Relaxed structures: Fm-3m NaI(110) on P42/mnm SnO2(110)

3 cells of NaI(110) on 4 of SnO2(110), with [001] along [001]; the film is strained by +0.4% and −0.7% in the plane and +0.3% along its normal. The learned potential PET-MAD placed the film on the substrate, for up to three pairs of terminations. DFT then relaxed up to 6 Å on each side of the interface, with the rest of the substrate held and the rest of the film rigid, and the same atoms of each slab alone.

The interface (24 I, 24 Na, 96 O and 48 Sn atoms), relaxed in r2SCAN+rVV10:
192
Lattice="6.4097 0 0 0 13.4405 0 0 0 50.4" pbc="T T F"
O 3.204 0 6.546
O 6.409 0 6.546
O 3.204 6.721 6.546
O 6.409 6.721 6.546
O 1.602 2.111 7.719
O 4.807 2.111 7.719
O 1.602 4.6 7.716
O 4.806 4.6 7.716
Sn 1.602 6.716 7.711
Sn 4.807 6.716 7.711
O 1.602 8.831 7.719
O 4.807 8.831 7.719
O 1.602 11.32 7.716
O 4.806 11.32 7.716
Sn 1.602 13.437 7.711
Sn 4.807 13.437 7.711
Sn 3.204 3.356 7.981
Sn 6.409 3.356 7.981
Sn 3.204 10.076 7.981
Sn 6.409 10.076 7.981
O 0.001 6.716 9.159
O 3.206 6.716 9.159
O 0.001 13.437 9.159
O 3.206 13.437 9.159
O -0.001 3.359 9.974
O 3.204 3.359 9.974
O -0.001 10.08 9.974
O 3.204 10.08 9.974
Sn 0 6.718 11.205
Sn 3.205 6.718 11.205
Sn 0 13.438 11.205
Sn 3.205 13.438 11.205
O 1.603 1.313 11.252
O 4.807 1.313 11.252
Sn 1.602 3.358 11.294
Sn 4.807 3.358 11.294
O 1.602 5.403 11.253
O 4.807 5.403 11.253
O 1.603 8.033 11.252
O 4.807 8.033 11.252
Sn 1.602 10.078 11.294
Sn 4.807 10.078 11.294
O 1.602 12.123 11.253
O 4.807 12.123 11.253
O 0 3.36 12.551
O 3.205 3.36 12.551
O 0 10.08 12.551
O 3.205 10.08 12.551
O 0 0 13.299
O 3.205 0 13.299
O 0 6.72 13.299
O 3.205 6.72 13.299
Sn 1.602 0 14.605
Sn 4.807 0 14.605
O 1.602 2.054 14.605
O 4.807 2.054 14.605
Sn 0 3.36 14.605
Sn 3.205 3.36 14.605
O 1.602 4.666 14.605
O 4.807 4.666 14.605
Sn 1.602 6.72 14.605
Sn 4.807 6.72 14.605
O 1.602 8.774 14.605
O 4.807 8.774 14.605
Sn 0 10.08 14.605
Sn 3.205 10.08 14.605
O 1.602 11.386 14.605
O 4.807 11.386 14.605
O 0 0 15.911
O 3.205 0 15.911
O 0 6.72 15.911
O 3.205 6.72 15.911
O 0 3.36 16.659
O 3.205 3.36 16.659
O 0 10.08 16.659
O 3.205 10.08 16.659
Sn 0 0 17.965
Sn 3.205 0 17.965
O 1.602 1.306 17.965
O 4.807 1.306 17.965
Sn 1.602 3.36 17.965
Sn 4.807 3.36 17.965
O 1.602 5.414 17.965
O 4.807 5.414 17.965
Sn 0 6.72 17.965
Sn 3.205 6.72 17.965
O 1.602 8.026 17.965
O 4.807 8.026 17.965
Sn 1.602 10.08 17.965
Sn 4.807 10.08 17.965
O 1.602 12.134 17.965
O 4.807 12.134 17.965
O 0 3.36 19.271
O 3.205 3.36 19.271
O 0 10.08 19.271
O 3.205 10.08 19.271
O 0 0 20.019
O 3.205 0 20.019
O 0 6.72 20.019
O 3.205 6.72 20.019
Sn 1.618 0.001 21.294
O 1.599 2.049 21.323
O 4.809 2.047 21.325
Sn 3.204 3.361 21.348
Sn 6.409 3.361 21.35
O 1.599 4.672 21.323
O 4.809 4.674 21.325
Sn 1.618 6.72 21.294
Sn 4.791 6.724 21.288
O 1.601 8.762 21.305
O 4.808 8.768 21.318
Sn 0.003 10.081 21.343
Sn 3.201 10.081 21.346
O 1.601 11.399 21.305
O 4.808 11.394 21.317
Sn 4.791 13.438 21.288
O 6.404 6.729 22.554
O 6.404 13.433 22.554
O 3.21 0.018 22.67
O 3.21 6.704 22.67
O 3.205 3.361 23.384
O 6.401 3.361 23.415
O 0.016 10.081 23.388
O 3.185 10.081 23.366
Sn 0 6.761 24.506
Sn 0 13.403 24.506
Sn 3.197 0.033 24.743
O 1.536 1.282 24.721
O 1.536 5.441 24.72
Sn 3.197 6.689 24.744
Sn 4.805 10.082 24.733
Sn 1.594 3.361 24.804
Sn 4.803 3.361 24.769
O 1.583 7.982 24.798
O 4.816 7.974 24.788
Sn 1.603 10.082 24.839
O 1.582 12.182 24.798
O 4.817 12.189 24.788
O 4.878 1.269 24.853
O 4.878 5.454 24.854
O 3.244 10.082 25.947
O 3.211 3.361 25.976
O 6.372 10.082 26.004
O 6.392 3.361 26.092
Na 6.055 1.625 27.64
Na 6.053 5.096 27.642
I 2.97 0.462 27.655
I 2.969 6.258 27.655
Na 5.758 10.08 28.171
I 2.525 10.079 28.792
Na 2.878 3.357 30.093
I 6.075 3.358 30.165
I 5.974 7.637 30.292
I 5.973 12.52 30.293
Na 2.795 7.817 30.568
Na 2.794 12.34 30.568
Na 6.055 10.078 32.428
I 2.812 1.24 32.536
I 2.813 5.476 32.535
Na 6.016 1.113 32.619
Na 6.017 5.603 32.619
I 2.846 10.078 32.81
Na 2.826 3.358 34.888
I 6.031 3.358 34.888
Na 2.826 7.838 34.888
I 6.031 7.838 34.888
Na 2.826 12.318 34.888
I 6.031 12.318 34.888
I 2.826 1.118 37.15
Na 6.031 1.118 37.15
I 2.826 5.598 37.15
Na 6.031 5.598 37.15
I 2.826 10.078 37.15
Na 6.031 10.078 37.15
Na 2.826 3.358 39.413
I 6.031 3.358 39.413
Na 2.826 7.838 39.413
I 6.031 7.838 39.413
Na 2.826 12.318 39.413
I 6.031 12.318 39.413
I 2.825 1.12 41.638
I 2.825 5.6 41.638
I 2.825 10.08 41.638
Na 6.034 1.118 41.767
Na 6.034 5.598 41.767
Na 6.034 10.079 41.767
Na 2.825 3.361 43.709
Na 2.825 7.841 43.709
Na 2.825 12.322 43.709
I 6.031 3.355 43.965
I 6.031 7.836 43.965
I 6.031 12.316 43.965

The strained slab of Fm-3m NaI(110) alone (24 I and 24 Na atoms), relaxed in r2SCAN+rVV10:
48
Lattice="6.4097 0 0 0 13.4405 0 0 0 30.24" pbc="T T F"
I 2.819 1.111 7.18
I 2.819 5.591 7.18
I 2.819 10.072 7.18
Na 6.021 1.119 7.457
Na 6.021 5.599 7.457
Na 6.021 10.079 7.457
Na 2.819 3.352 9.371
Na 2.819 7.833 9.371
Na 2.819 12.313 9.371
I 6.023 3.358 9.529
I 6.023 7.838 9.529
I 6.023 12.318 9.529
I 2.819 1.114 11.722
I 2.819 5.595 11.722
I 2.819 10.075 11.722
Na 6.024 1.116 11.773
Na 6.024 5.596 11.773
Na 6.024 10.076 11.773
Na 2.821 3.354 13.982
I 6.026 3.354 13.982
Na 2.821 7.834 13.982
I 6.026 7.834 13.982
Na 2.821 12.315 13.982
I 6.026 12.315 13.982
I 2.821 1.114 16.245
Na 6.026 1.114 16.245
I 2.821 5.594 16.245
Na 6.026 5.594 16.245
I 2.821 10.075 16.245
Na 6.026 10.075 16.245
Na 2.821 3.354 18.508
I 6.026 3.354 18.508
Na 2.821 7.834 18.508
I 6.026 7.834 18.508
Na 2.821 12.315 18.508
I 6.026 12.315 18.508
I 2.82 1.116 20.732
I 2.82 5.596 20.732
I 2.82 10.076 20.732
Na 6.029 1.114 20.862
Na 6.029 5.595 20.862
Na 6.029 10.075 20.862
Na 2.82 3.357 22.804
Na 2.82 7.838 22.804
Na 2.82 12.318 22.804
I 6.026 3.352 23.06
I 6.026 7.832 23.06
I 6.026 12.312 23.06
